Relaxed structures from a DFT study of the etch step (*N)2(*NH)Si(OH) + HCOOH(g) → (*N)(*NH)Si(OCHO)(OH) + *NH (HCOOH breaking the Si-N back bond (to *N)) on β-Si3N4(0001) with 6.0 NH2 and 6.0 NH per nm²

They can include metastable forms, forms that only their symmetry keeps from distorting, and reference structures, such as a clean host or a free molecule. Many lattices were held, and may come from another functional. Learned potentials proposed many of the starting structures, and made any amorphous part.

A slab (1 C, 46 H, 68 N, 3 O and 45 Si atoms), relaxed in r2SCAN+rVV10 with the first 60 atoms held:
163
Lattice="13.1581 0 0 -6.5791 11.3953 0 0 0 25" pbc="T T F"
H 10.907 0.976 6
H 6.859 1.361 6
H 1.971 1.461 6
H 4.328 4.775 6
H 0.28 5.159 6
H 8.55 5.26 6
H -2.251 8.573 6
H 6.859 8.958 6
H 1.971 9.058 6
H 4.546 1.866 6.36
H -0.657 2.727 6.36
H 9.269 3.005 6.359
H -2.033 5.664 6.36
H 5.922 6.525 6.36
H 2.689 6.803 6.359
H 4.546 9.463 6.36
H -0.657 10.323 6.36
H -3.89 10.602 6.359
N 8.772 0 7.197
Si 10.487 0.212 7.197
Si 7.731 1.379 7.197
Si 1.52 2.207 7.197
N -0.203 2.392 7.197
N 4.609 2.426 7.197
N 8.752 2.779 7.197
N 2.193 3.798 7.197
Si 3.908 4.011 7.197
Si 1.152 5.177 7.197
Si 8.099 6.006 7.197
N -1.97 6.225 7.197
N 6.376 6.191 7.197
N 2.173 6.577 7.197
N -4.386 7.597 7.197
Si -2.672 7.809 7.197
Si 7.731 8.975 7.197
Si 1.52 9.804 7.197
N -0.203 9.989 7.197
N 4.609 10.023 7.197
N -4.406 10.375 7.197
N 4.386 0 8.649
N 10.985 1.02 8.649
N 1.97 1.372 8.649
N 6.783 1.406 8.649
Si 5.059 1.591 8.649
Si -1.152 2.42 8.649
Si 9.251 3.586 8.649
N -2.193 3.799 8.649
N 4.406 4.818 8.649
N 0.203 5.205 8.649
N 8.549 5.171 8.649
Si -1.52 5.389 8.649
Si 5.427 6.218 8.649
Si 2.672 7.384 8.649
N 4.386 7.597 8.649
N -2.173 8.617 8.649
N 1.97 8.969 8.649
N 6.782 9.003 8.649
Si 5.059 9.188 8.649
Si -1.152 10.017 8.649
Si -3.908 11.183 8.649
N 8.773 0 10.131
Si 10.494 0.2 10.102
Si 7.74 1.391 10.102
Si 1.502 2.21 10.093
N -0.221 2.393 10.094
N 4.617 2.412 10.096
N 8.758 2.795 10.096
N 2.193 3.798 10.133
Si 3.915 3.999 10.104
Si 1.159 5.19 10.103
Si 8.084 6.006 10.102
N -1.959 6.213 10.095
N 6.359 6.189 10.096
N 2.182 6.59 10.094
N 8.771 7.597 10.127
Si -2.666 7.797 10.101
Si 7.737 8.984 10.102
Si 1.509 9.804 10.102
N -0.217 9.988 10.092
N 4.618 10.01 10.094
N -4.393 10.383 10.093
N 1.946 1.37 11.541
Si -3.902 11.199 11.54
N 10.99 1.003 11.556
N 6.796 1.42 11.556
Si 5.079 1.587 11.554
Si -1.169 2.41 11.555
Si 9.242 3.607 11.559
N -2.195 3.801 11.647
N 4.411 4.796 11.562
N 0.218 5.215 11.557
N 8.533 5.181 11.557
Si -1.503 5.387 11.558
Si 5.417 6.205 11.561
Si 2.67 7.399 11.556
N 4.389 7.597 11.646
N -2.172 8.604 11.553
N 1.954 8.972 11.555
N 6.799 9.037 11.559
Si 5.075 9.187 11.558
Si -1.156 10.001 11.553
N -2.188 11.393 11.645
N -0.161 2.429 12.937
N 4.553 2.447 12.935
N 8.748 2.731 12.941
N 6.425 6.225 12.939
N -2.007 6.254 12.94
N 2.177 6.517 12.935
N -0.153 10.015 12.933
N 4.558 10.052 12.934
Si 10.476 0.23 13.023
Si 7.725 1.365 13.021
Si 1.526 2.222 12.99
Si 3.896 4.024 13.029
Si 1.142 5.161 13.025
Si 8.121 6.022 13.019
Si -2.674 7.822 13.02
Si 7.715 8.967 13.03
Si 1.542 9.805 13.02
N -4.386 10.352 12.974
N 8.771 0.002 13.181
N 2.191 3.789 13.193
N -4.381 7.617 13.159
H -3.548 10.145 13.535
H 9.504 2.687 13.626
H -0.496 3.118 13.614
H -2.425 5.625 13.628
H 2.928 6.481 13.625
H 6.09 6.908 13.622
H 4.155 9.418 13.626
H -0.498 10.684 13.622
H 4.223 1.814 13.657
H 1.943 0.328 13.918
O 1.984 1.274 14.27
N 10.915 1.134 14.425
N 6.719 1.298 14.429
N 4.337 4.919 14.431
N 0.145 5.081 14.428
N 8.697 5.208 14.426
N -2.257 8.745 14.413
N 6.718 8.887 14.426
N 2.101 8.973 14.423
H 11.897 1.334 14.561
H 6.11 2.088 14.594
H 8.389 4.258 14.583
H 5.31 5.156 14.565
H -0.519 5.823 14.592
H 1.787 8.023 14.568
H -1.28 8.939 14.584
H 6.055 9.637 14.565
H 10.492 0.805 15.284
H 7.221 1.051 15.273
H 3.897 4.623 15.292
H 0.621 4.805 15.277
H 8.666 5.757 15.275
H -2.763 8.532 15.266
H 7.223 8.701 15.287
H 2.078 9.508 15.28
H 1.495 0.677 15.824
H -3.363 10.896 15.854
C -4.246 10.483 16.377
O -5.27 11.326 16.45
O -4.272 9.364 16.828

A slab (1 C, 46 H, 68 N, 3 O and 45 Si atoms), relaxed in r2SCAN+rVV10 with the first 60 atoms held:
163
Lattice="13.1581 0 0 -6.5791 11.3953 0 0 0 25" pbc="T T F"
H 10.907 0.976 6
H 6.859 1.361 6
H 1.971 1.461 6
H 4.328 4.775 6
H 0.28 5.159 6
H 8.55 5.26 6
H -2.251 8.573 6
H 6.859 8.958 6
H 1.971 9.058 6
H 4.546 1.866 6.36
H -0.657 2.727 6.36
H 9.269 3.005 6.359
H -2.033 5.664 6.36
H 5.922 6.525 6.36
H 2.689 6.803 6.359
H 4.546 9.463 6.36
H -0.657 10.323 6.36
H -3.89 10.602 6.359
N 8.772 0 7.197
Si 10.487 0.212 7.197
Si 7.731 1.379 7.197
Si 1.52 2.207 7.197
N -0.203 2.392 7.197
N 4.609 2.426 7.197
N 8.752 2.779 7.197
N 2.193 3.798 7.197
Si 3.908 4.011 7.197
Si 1.152 5.177 7.197
Si 8.099 6.006 7.197
N -1.97 6.225 7.197
N 6.376 6.191 7.197
N 2.173 6.577 7.197
N -4.386 7.597 7.197
Si -2.672 7.809 7.197
Si 7.731 8.975 7.197
Si 1.52 9.804 7.197
N -0.203 9.989 7.197
N 4.609 10.023 7.197
N -4.406 10.375 7.197
N 4.386 0 8.649
N 10.985 1.02 8.649
N 1.97 1.372 8.649
N 6.783 1.406 8.649
Si 5.059 1.591 8.649
Si -1.152 2.42 8.649
Si 9.251 3.586 8.649
N -2.193 3.799 8.649
N 4.406 4.818 8.649
N 0.203 5.205 8.649
N 8.549 5.171 8.649
Si -1.52 5.389 8.649
Si 5.427 6.218 8.649
Si 2.672 7.384 8.649
N 4.386 7.597 8.649
N -2.173 8.617 8.649
N 1.97 8.969 8.649
N 6.782 9.003 8.649
Si 5.059 9.188 8.649
Si -1.152 10.017 8.649
Si -3.908 11.183 8.649
N 8.773 0 10.131
Si 10.494 0.201 10.103
Si 7.74 1.391 10.102
Si 1.502 2.211 10.091
N -0.221 2.392 10.094
N 4.618 2.414 10.095
N 8.758 2.795 10.096
N 2.192 3.798 10.13
Si 3.913 4 10.103
Si 1.158 5.191 10.105
Si 8.083 6.005 10.102
N -1.96 6.213 10.095
N 6.358 6.19 10.096
N 2.182 6.59 10.094
N 8.77 7.597 10.131
Si -2.666 7.796 10.1
Si 7.737 8.986 10.102
Si 1.509 9.804 10.102
N -0.217 9.988 10.092
N 4.619 10.01 10.094
N -4.393 10.384 10.095
N 1.947 1.37 11.537
Si -3.903 11.2 11.545
N 4.391 0.001 11.646
N 10.99 1.002 11.557
N 6.797 1.419 11.556
Si 5.08 1.589 11.553
Si -1.168 2.41 11.555
Si 9.244 3.606 11.559
N -2.194 3.801 11.647
N 4.408 4.798 11.56
N 0.22 5.216 11.557
N 8.531 5.18 11.558
Si -1.498 5.385 11.557
Si 5.413 6.205 11.559
Si 2.666 7.397 11.558
N 4.386 7.598 11.647
N -2.174 8.607 11.552
N 1.953 8.973 11.556
N 6.798 9.036 11.561
Si 5.072 9.187 11.558
Si -1.157 10.005 11.552
N -0.16 2.421 12.936
N 4.558 2.453 12.932
N 8.751 2.73 12.941
N 6.423 6.227 12.937
N -2.016 6.255 12.932
N 2.171 6.517 12.935
N -0.155 10.018 12.935
N 4.558 10.051 12.939
Si 10.478 0.231 13.026
Si 7.725 1.366 13.022
Si 1.527 2.223 12.981
Si 3.892 4.026 13.027
Si 1.135 5.16 13.038
Si 8.117 6.02 13.019
Si -2.677 7.821 13.013
Si 7.719 8.972 13.026
Si 1.54 9.806 13.02
N -4.388 10.352 12.974
N 8.772 0.002 13.185
N 2.189 3.787 13.187
N -4.385 7.615 13.176
H 9.511 2.68 13.621
H -0.49 3.11 13.615
H -2.411 5.623 13.63
H 2.915 6.489 13.633
H 6.076 6.896 13.625
H 4.139 9.416 13.621
H -3.564 10.167 13.56
H -0.494 10.701 13.614
H 4.246 1.818 13.66
H 1.93 0.334 14.027
O 2 1.298 14.274
N 10.92 1.138 14.425
N 6.718 1.297 14.427
N 4.334 4.919 14.431
N 0.145 5.08 14.426
N 8.682 5.195 14.424
N -2.248 8.746 14.409
N 6.719 8.909 14.428
N 2.097 8.97 14.424
H -1.267 8.953 14.544
H 11.894 1.365 14.569
H 6.097 2.075 14.602
H 8.381 4.239 14.558
H 5.313 5.126 14.571
H -0.525 5.804 14.627
H 1.776 8.022 14.567
H 6.046 9.654 14.55
H 10.477 0.856 15.289
H 7.2 1.023 15.273
H 0.492 4.607 15.253
H 3.889 4.608 15.285
H 8.627 5.725 15.284
H -2.682 8.435 15.268
H 7.218 8.721 15.288
H 2.056 9.507 15.28
H 2.493 1.801 15.68
O 2.897 2.092 16.564
O 1.02 3.33 16.765
C 2.081 2.924 17.182
H 2.495 3.221 18.161

A slab (1 C, 46 H, 68 N, 3 O and 45 Si atoms), relaxed in r2SCAN+rVV10 with the first 60 atoms held:
163
Lattice="13.1581 0 0 -6.5791 11.3953 0 0 0 25" pbc="T T F"
H 10.907 0.976 6
H 6.859 1.361 6
H 1.971 1.461 6
H 4.328 4.775 6
H 0.28 5.159 6
H 8.55 5.26 6
H -2.251 8.573 6
H 6.859 8.958 6
H 1.971 9.058 6
H 4.546 1.866 6.36
H -0.657 2.727 6.36
H 9.269 3.005 6.359
H -2.033 5.664 6.36
H 5.922 6.525 6.36
H 2.689 6.803 6.359
H 4.546 9.463 6.36
H -0.657 10.323 6.36
H -3.89 10.602 6.359
N 8.772 0 7.197
Si 10.487 0.212 7.197
Si 7.731 1.379 7.197
Si 1.52 2.207 7.197
N -0.203 2.392 7.197
N 4.609 2.426 7.197
N 8.752 2.779 7.197
N 2.193 3.798 7.197
Si 3.908 4.011 7.197
Si 1.152 5.177 7.197
Si 8.099 6.006 7.197
N -1.97 6.225 7.197
N 6.376 6.191 7.197
N 2.173 6.577 7.197
N -4.386 7.597 7.197
Si -2.672 7.809 7.197
Si 7.731 8.975 7.197
Si 1.52 9.804 7.197
N -0.203 9.989 7.197
N 4.609 10.023 7.197
N -4.406 10.375 7.197
N 4.386 0 8.649
N 10.985 1.02 8.649
N 1.97 1.372 8.649
N 6.783 1.406 8.649
Si 5.059 1.591 8.649
Si -1.152 2.42 8.649
Si 9.251 3.586 8.649
N -2.193 3.799 8.649
N 4.406 4.818 8.649
N 0.203 5.205 8.649
N 8.549 5.171 8.649
Si -1.52 5.389 8.649
Si 5.427 6.218 8.649
Si 2.672 7.384 8.649
N 4.386 7.597 8.649
N -2.173 8.617 8.649
N 1.97 8.969 8.649
N 6.782 9.003 8.649
Si 5.059 9.188 8.649
Si -1.152 10.017 8.649
Si -3.908 11.183 8.649
N 8.771 0.015 10.133
Si 10.494 0.214 10.111
Si 7.731 1.402 10.106
Si 1.503 2.212 10.094
N -0.222 2.411 10.118
N 4.596 2.41 10.09
N 8.762 2.797 10.099
Si 3.905 4.003 10.109
Si 1.154 5.193 10.119
Si 8.076 5.99 10.106
N -1.96 6.211 10.093
N 6.351 6.171 10.101
N 2.182 6.591 10.088
N 8.766 7.573 10.133
Si -2.672 7.794 10.096
Si 7.744 8.964 10.093
Si 1.512 9.816 10.096
N -0.213 9.989 10.088
N 4.621 10.023 10.092
N -4.344 10.316 10.065
N 2.187 3.796 10.152
N 1.875 1.249 11.464
Si 2.689 7.424 11.528
N -2.18 8.608 11.548
N 1.963 8.988 11.543
Si 5.085 9.194 11.548
Si -1.153 10 11.546
Si -3.869 11.143 11.511
N 4.402 0 11.63
N 10.994 1.012 11.577
N 6.777 1.453 11.558
Si 5.054 1.605 11.561
Si -1.15 2.423 11.588
Si 9.248 3.603 11.562
N 4.373 4.799 11.577
N 0.217 5.245 11.583
N 8.524 5.17 11.564
Si -1.504 5.392 11.559
Si 5.4 6.196 11.563
N 4.404 7.61 11.62
N 6.806 9.045 11.552
N -2.19 3.803 11.657
H 0.989 1.031 11.921
N 4.449 2.443 12.919
N 8.753 2.72 12.942
N 6.416 6.226 12.933
N -2.063 6.254 12.92
N 2.221 6.564 12.899
N -0.162 10.002 12.931
N 4.569 10.052 12.933
Si 10.452 0.21 13.026
Si 7.705 1.366 13.018
Si 8.107 6.022 13.017
Si -2.696 7.831 13.009
Si 7.713 8.978 13.027
Si 1.532 9.796 13.016
N -4.389 10.348 12.953
N -0.23 2.346 13.065
Si 3.822 4.03 13.05
Si 1.118 5.295 13.084
N 8.747 0.001 13.159
N 8.759 7.617 13.175
N 2.105 3.888 13.351
H 3.945 1.799 13.53
H 9.483 2.732 13.65
H -2.471 5.623 13.61
H 2.934 6.572 13.625
H 6.058 6.874 13.635
H 4.19 9.412 13.632
H -3.589 10.197 13.579
H -0.498 10.686 13.611
H -0.979 2.278 13.766
H 2 0.407 13.899
Si 1.243 2.541 13.908
O 2.173 1.282 14.329
N 6.678 1.3 14.396
N 4.347 4.916 14.43
N 8.664 5.191 14.429
H -0.599 6.149 14.431
N -2.254 8.739 14.408
N 6.724 8.925 14.436
N 2.089 8.977 14.427
N 10.871 1.037 14.493
H 5.942 1.99 14.484
N 0.227 5.574 14.512
H 8.31 4.255 14.572
H 5.334 5.07 14.576
H 1.739 8.045 14.614
H -1.276 8.946 14.552
H 6.1 9.705 14.595
H 11.752 0.814 14.952
H 10.137 0.976 15.188
H 0.122 4.845 15.199
H 7.101 1.072 15.284
H 3.856 4.712 15.29
H 8.598 5.736 15.28
H -2.705 8.452 15.267
H 7.247 8.727 15.281
H 2.092 9.54 15.267
O 0.721 2.967 15.513
O -0.003 0.973 16.299
C 0.367 2.114 16.457
H 0.434 2.577 17.456

A slab (1 C, 46 H, 68 N, 3 O and 45 Si atoms), relaxed in r2SCAN+rVV10 with the first 60 atoms held:
163
Lattice="13.1581 0 0 -6.5791 11.3953 0 0 0 25" pbc="T T F"
H 10.907 0.976 6
H 6.859 1.361 6
H 1.971 1.461 6
H 4.328 4.775 6
H 0.28 5.159 6
H 8.55 5.26 6
H -2.251 8.573 6
H 6.859 8.958 6
H 1.971 9.058 6
H 4.546 1.866 6.36
H -0.657 2.727 6.36
H 9.269 3.005 6.359
H -2.033 5.664 6.36
H 5.922 6.525 6.36
H 2.689 6.803 6.359
H 4.546 9.463 6.36
H -0.657 10.323 6.36
H -3.89 10.602 6.359
N 8.772 0 7.197
Si 10.487 0.212 7.197
Si 7.731 1.379 7.197
Si 1.52 2.207 7.197
N -0.203 2.392 7.197
N 4.609 2.426 7.197
N 8.752 2.779 7.197
N 2.193 3.798 7.197
Si 3.908 4.011 7.197
Si 1.152 5.177 7.197
Si 8.099 6.006 7.197
N -1.97 6.225 7.197
N 6.376 6.191 7.197
N 2.173 6.577 7.197
N -4.386 7.597 7.197
Si -2.672 7.809 7.197
Si 7.731 8.975 7.197
Si 1.52 9.804 7.197
N -0.203 9.989 7.197
N 4.609 10.023 7.197
N -4.406 10.375 7.197
N 4.386 0 8.649
N 10.985 1.02 8.649
N 1.97 1.372 8.649
N 6.783 1.406 8.649
Si 5.059 1.591 8.649
Si -1.152 2.42 8.649
Si 9.251 3.586 8.649
N -2.193 3.799 8.649
N 4.406 4.818 8.649
N 0.203 5.205 8.649
N 8.549 5.171 8.649
Si -1.52 5.389 8.649
Si 5.427 6.218 8.649
Si 2.672 7.384 8.649
N 4.386 7.597 8.649
N -2.173 8.617 8.649
N 1.97 8.969 8.649
N 6.782 9.003 8.649
Si 5.059 9.188 8.649
Si -1.152 10.017 8.649
Si -3.908 11.183 8.649
N 8.772 0.015 10.137
Si 10.494 0.213 10.111
Si 7.731 1.402 10.107
Si 1.503 2.213 10.095
N -0.222 2.41 10.116
N 4.597 2.408 10.092
N 8.761 2.797 10.099
N 2.188 3.795 10.147
Si 3.906 4.002 10.11
Si 1.155 5.192 10.116
Si 8.075 5.991 10.106
N -1.962 6.213 10.091
N 6.35 6.172 10.101
N 2.182 6.592 10.09
N 8.766 7.575 10.133
Si -2.672 7.795 10.096
Si 7.743 8.964 10.092
Si 1.513 9.815 10.097
N -0.212 9.989 10.089
N 4.62 10.022 10.092
N -4.345 10.316 10.064
N 1.868 1.246 11.468
Si 2.685 7.421 11.535
N -2.178 8.61 11.548
N 1.963 8.989 11.547
Si 5.083 9.189 11.547
Si -1.151 10.001 11.546
Si -3.868 11.142 11.509
N 4.402 -0.001 11.629
N 10.999 1.012 11.578
N 6.779 1.452 11.561
Si 5.055 1.604 11.564
Si -1.152 2.43 11.583
Si 9.246 3.607 11.561
N 4.373 4.796 11.578
N 0.217 5.244 11.574
N 8.523 5.172 11.563
Si -1.503 5.395 11.555
Si 5.4 6.191 11.564
N 4.401 7.605 11.623
N 6.804 9.045 11.551
N -2.193 3.807 11.651
H 0.975 1.013 11.904
N 4.448 2.436 12.924
N 8.754 2.724 12.941
N 6.418 6.224 12.932
N -2.063 6.257 12.913
N 2.213 6.571 12.915
N -0.158 10.01 12.932
N 4.565 10.047 12.933
N -4.39 10.345 12.949
Si 10.46 0.211 13.025
Si 7.708 1.371 13.023
Si 8.108 6.02 13.018
Si -2.695 7.831 13.008
Si 7.713 8.974 13.024
Si 1.537 9.801 13.019
N -0.242 2.383 13.061
Si 3.826 4.027 13.055
Si 1.122 5.286 13.073
N 8.755 0.007 13.171
N -4.398 7.616 13.176
N 2.106 3.877 13.315
H 3.966 1.795 13.555
H -2.437 5.631 13.624
H 2.947 6.532 13.623
H 6.053 6.857 13.642
H 4.154 9.408 13.616
H -3.592 10.199 13.579
H -0.492 10.7 13.607
H 9.475 2.745 13.658
H -0.989 2.397 13.763
H 1.964 0.398 13.859
Si 1.238 2.551 13.907
O 2.082 1.246 14.358
N 6.682 1.302 14.401
N 4.332 4.917 14.435
N 8.664 5.191 14.432
H -0.44 6.338 14.388
N -2.251 8.738 14.406
N 6.72 8.92 14.428
N 2.103 8.989 14.429
N 10.892 1.029 14.503
H 5.948 1.991 14.5
N 0.23 5.588 14.508
H -1.276 8.97 14.54
H 8.294 4.262 14.582
H 5.322 5.061 14.574
H 1.803 8.039 14.606
H 6.04 9.655 14.556
H 11.816 0.882 14.89
H -0.234 4.818 14.969
H 10.205 0.891 15.234
H 7.107 1.068 15.288
H 3.87 4.61 15.286
H 8.597 5.742 15.28
H -2.689 8.449 15.27
H 7.222 8.732 15.286
H 2.08 9.544 15.275
O 0.557 2.941 15.454
C 1.318 3.269 16.49
O 2.518 3.39 16.483
H 0.706 3.424 17.395

A slab (1 C, 46 H, 68 N, 3 O and 45 Si atoms), relaxed in r2SCAN+rVV10 with the first 60 atoms held:
163
Lattice="13.1581 0 0 -6.5791 11.3953 0 0 0 25" pbc="T T F"
H 10.907 0.976 6
H 6.859 1.361 6
H 1.971 1.461 6
H 4.328 4.775 6
H 0.28 5.159 6
H 8.55 5.26 6
H -2.251 8.573 6
H 6.859 8.958 6
H 1.971 9.058 6
H 4.546 1.866 6.36
H -0.657 2.727 6.36
H 9.269 3.005 6.359
H -2.033 5.664 6.36
H 5.922 6.525 6.36
H 2.689 6.803 6.359
H 4.546 9.463 6.36
H -0.657 10.323 6.36
H -3.89 10.602 6.359
N 8.772 0 7.197
Si 10.487 0.212 7.197
Si 7.731 1.379 7.197
Si 1.52 2.207 7.197
N -0.203 2.392 7.197
N 4.609 2.426 7.197
N 8.752 2.779 7.197
N 2.193 3.798 7.197
Si 3.908 4.011 7.197
Si 1.152 5.177 7.197
Si 8.099 6.006 7.197
N -1.97 6.225 7.197
N 6.376 6.191 7.197
N 2.173 6.577 7.197
N -4.386 7.597 7.197
Si -2.672 7.809 7.197
Si 7.731 8.975 7.197
Si 1.52 9.804 7.197
N -0.203 9.989 7.197
N 4.609 10.023 7.197
N -4.406 10.375 7.197
N 4.386 0 8.649
N 10.985 1.02 8.649
N 1.97 1.372 8.649
N 6.783 1.406 8.649
Si 5.059 1.591 8.649
Si -1.152 2.42 8.649
Si 9.251 3.586 8.649
N -2.193 3.799 8.649
N 4.406 4.818 8.649
N 0.203 5.205 8.649
N 8.549 5.171 8.649
Si -1.52 5.389 8.649
Si 5.427 6.218 8.649
Si 2.672 7.384 8.649
N 4.386 7.597 8.649
N -2.173 8.617 8.649
N 1.97 8.969 8.649
N 6.782 9.003 8.649
Si 5.059 9.188 8.649
Si -1.152 10.017 8.649
Si -3.908 11.183 8.649
N 8.77 0.015 10.135
Si 10.493 0.212 10.11
Si 7.731 1.403 10.107
Si 1.504 2.213 10.094
N -0.221 2.409 10.113
N 4.597 2.41 10.091
N 8.761 2.798 10.099
Si 3.906 4.003 10.11
Si 1.154 5.193 10.12
Si 8.076 5.99 10.106
N -1.959 6.213 10.093
N 6.35 6.171 10.101
N 2.182 6.592 10.089
N 8.767 7.575 10.133
Si -2.671 7.795 10.097
Si 7.744 8.964 10.093
Si 1.512 9.816 10.096
N -0.213 9.989 10.088
N 4.62 10.022 10.092
N -4.345 10.317 10.065
N 2.188 3.796 10.152
N 1.871 1.248 11.469
Si 2.687 7.423 11.53
N -2.179 8.61 11.548
N 1.965 8.991 11.545
Si 5.084 9.192 11.547
Si -1.151 10.002 11.546
Si -3.867 11.143 11.509
N 4.403 0.001 11.63
N 10.996 1.011 11.576
N 6.78 1.453 11.561
Si 5.056 1.605 11.562
Si -1.155 2.427 11.575
Si 9.246 3.608 11.562
N -2.192 3.807 11.649
N 4.373 4.796 11.58
N 0.22 5.244 11.583
N 8.523 5.173 11.564
Si -1.501 5.394 11.559
Si 5.4 6.193 11.565
N 4.403 7.608 11.622
N 6.806 9.048 11.553
H 0.979 1.019 11.91
N 4.446 2.439 12.921
N 8.754 2.724 12.942
N 6.419 6.226 12.932
N -2.059 6.257 12.917
N 2.218 6.565 12.902
N -0.156 10.011 12.93
N 4.567 10.05 12.934
Si 10.462 0.214 13.029
Si 7.71 1.37 13.022
N -0.24 2.37 13.044
Si 8.11 6.023 13.02
Si -2.693 7.831 13.01
Si 7.714 8.978 13.026
Si 1.537 9.801 13.018
N -4.388 10.352 12.955
Si 3.82 4.028 13.055
Si 1.117 5.294 13.09
N 8.757 0.006 13.171
N -4.396 7.62 13.175
N 2.106 3.883 13.358
H 3.954 1.793 13.538
H -2.436 5.628 13.626
H 2.933 6.572 13.627
H 6.058 6.867 13.638
H 4.16 9.41 13.619
H -3.584 10.192 13.576
H -0.492 10.695 13.61
H -0.985 2.417 13.747
H 9.478 2.742 13.656
H 1.994 0.402 13.869
Si 1.22 2.547 13.912
O 2.111 1.263 14.352
N 6.681 1.303 14.4
N 4.352 4.914 14.43
N 8.666 5.196 14.431
H -0.527 6.239 14.448
N -2.25 8.742 14.406
N 6.721 8.92 14.43
N 2.095 8.981 14.428
N 10.887 1.04 14.5
H 5.953 2 14.489
N 0.236 5.581 14.521
H -1.272 8.957 14.544
H 8.314 4.262 14.589
H 5.338 5.069 14.579
H 1.754 8.046 14.613
H 6.042 9.656 14.564
H 11.811 0.924 14.895
H 10.202 0.925 15.236
H 0.009 4.827 15.154
H 7.111 1.085 15.288
H 3.852 4.747 15.292
H 8.637 5.742 15.282
H -2.689 8.446 15.269
H 7.219 8.72 15.287
H 2.083 9.542 15.27
O 0.52 2.919 15.434
H 1.969 2.079 16.613
C 1.007 2.618 16.644
O 0.436 2.903 17.661

A slab (1 C, 46 H, 68 N, 3 O and 45 Si atoms), relaxed in r2SCAN+rVV10 with the first 60 atoms held:
163
Lattice="13.1581 0 0 -6.5791 11.3953 0 0 0 25" pbc="T T F"
H 10.907 0.976 6
H 6.859 1.361 6
H 1.971 1.461 6
H 4.328 4.775 6
H 0.28 5.159 6
H 8.55 5.26 6
H -2.251 8.573 6
H 6.859 8.958 6
H 1.971 9.058 6
H 4.546 1.866 6.36
H -0.657 2.727 6.36
H 9.268 3.005 6.359
H -2.033 5.664 6.36
H 5.922 6.525 6.36
H 2.69 6.803 6.359
H 4.546 9.463 6.36
H -0.657 10.323 6.36
H -3.89 10.602 6.359
N 8.772 0 7.197
Si 10.487 0.212 7.197
Si 7.731 1.378 7.197
Si 1.52 2.207 7.197
N -0.203 2.392 7.197
N 4.609 2.426 7.197
N 8.752 2.779 7.197
N 2.193 3.798 7.197
Si 3.908 4.011 7.197
Si 1.152 5.177 7.197
Si 8.099 6.006 7.197
N -1.97 6.225 7.197
N 6.376 6.19 7.197
N 2.173 6.577 7.197
N -4.386 7.597 7.197
Si -2.672 7.809 7.197
Si 7.731 8.975 7.197
Si 1.52 9.804 7.197
N -0.203 9.989 7.197
N 4.609 10.023 7.197
N -4.406 10.375 7.197
N 4.386 0 8.649
N 10.985 1.02 8.649
N 1.97 1.372 8.649
N 6.782 1.406 8.649
Si 5.059 1.591 8.649
Si -1.152 2.42 8.649
Si 9.251 3.586 8.649
N -2.193 3.798 8.649
N 4.406 4.818 8.649
N 0.203 5.205 8.649
N 8.549 5.171 8.649
Si -1.52 5.39 8.649
Si 5.427 6.218 8.649
Si 2.672 7.384 8.649
N 4.386 7.597 8.649
N -2.173 8.617 8.649
N 1.97 8.969 8.649
N 6.782 9.003 8.649
Si 5.059 9.188 8.649
Si -1.152 10.017 8.649
Si -3.908 11.183 8.649
N 8.771 0.015 10.135
Si 10.494 0.214 10.111
Si 7.731 1.402 10.106
Si 1.504 2.212 10.094
N -0.222 2.411 10.118
N 4.596 2.41 10.09
N 8.761 2.797 10.099
Si 3.905 4.003 10.11
Si 1.154 5.194 10.12
Si 8.076 5.989 10.106
N -1.961 6.211 10.094
N 6.351 6.17 10.101
N 2.183 6.592 10.088
N 8.766 7.574 10.133
Si -2.673 7.793 10.096
Si 7.744 8.964 10.094
Si 1.512 9.817 10.096
N -0.213 9.989 10.089
N 4.621 10.024 10.092
N -4.344 10.316 10.065
N 2.187 3.797 10.153
N 1.878 1.249 11.463
Si 2.69 7.425 11.527
N -2.18 8.607 11.548
N 1.963 8.989 11.542
Si 5.085 9.195 11.548
Si -1.153 10 11.546
Si -3.869 11.143 11.511
N 4.402 0 11.631
N 10.993 1.013 11.579
N 6.777 1.453 11.558
Si 5.053 1.605 11.561
Si -1.15 2.424 11.589
Si 9.247 3.603 11.562
N 4.372 4.799 11.578
N 0.217 5.246 11.584
N 8.524 5.17 11.564
Si -1.505 5.392 11.56
Si 5.4 6.195 11.563
N 4.404 7.611 11.62
N 6.807 9.046 11.553
N -2.191 3.803 11.658
H 0.998 1.047 11.937
N 4.449 2.443 12.92
N 8.751 2.72 12.941
N 6.415 6.226 12.934
N -2.064 6.253 12.921
N 2.223 6.564 12.898
N -0.162 10 12.931
N 4.57 10.053 12.934
Si 10.451 0.21 13.027
Si 7.704 1.366 13.019
Si 8.107 6.022 13.016
Si -2.696 7.831 13.01
Si 7.713 8.979 13.028
Si 1.532 9.795 13.016
N -4.39 10.349 12.954
N -0.228 2.345 13.065
Si 3.822 4.03 13.051
Si 1.117 5.298 13.085
N 8.746 0 13.159
N 8.759 7.617 13.176
N 2.104 3.891 13.355
H 3.947 1.799 13.532
H -2.476 5.62 13.608
H 2.935 6.576 13.625
H 6.056 6.872 13.636
H 4.195 9.412 13.634
H -3.589 10.2 13.58
H -0.5 10.68 13.613
H 9.479 2.738 13.652
H -0.979 2.262 13.765
H 1.997 0.412 13.904
Si 1.24 2.546 13.913
O 2.17 1.287 14.333
N 6.679 1.3 14.398
N 4.349 4.914 14.432
N 8.663 5.192 14.429
H -0.608 6.141 14.428
N -2.254 8.737 14.41
N 6.725 8.925 14.438
N 2.087 8.975 14.427
N 10.873 1.037 14.493
H 5.945 1.99 14.492
N 0.225 5.577 14.511
H 8.305 4.257 14.576
H 5.336 5.065 14.578
H 1.733 8.045 14.615
H -1.275 8.937 14.559
H 6.105 9.708 14.601
H 11.749 0.809 14.959
H 10.134 0.996 15.185
H 0.132 4.852 15.205
H 7.096 1.055 15.284
H 3.857 4.712 15.291
H 8.6 5.739 15.278
H -2.71 8.45 15.266
H 7.248 8.721 15.281
H 2.091 9.539 15.267
O 0.719 2.972 15.518
O -0.008 0.979 16.304
C 0.367 2.119 16.462
H 0.439 2.58 17.461
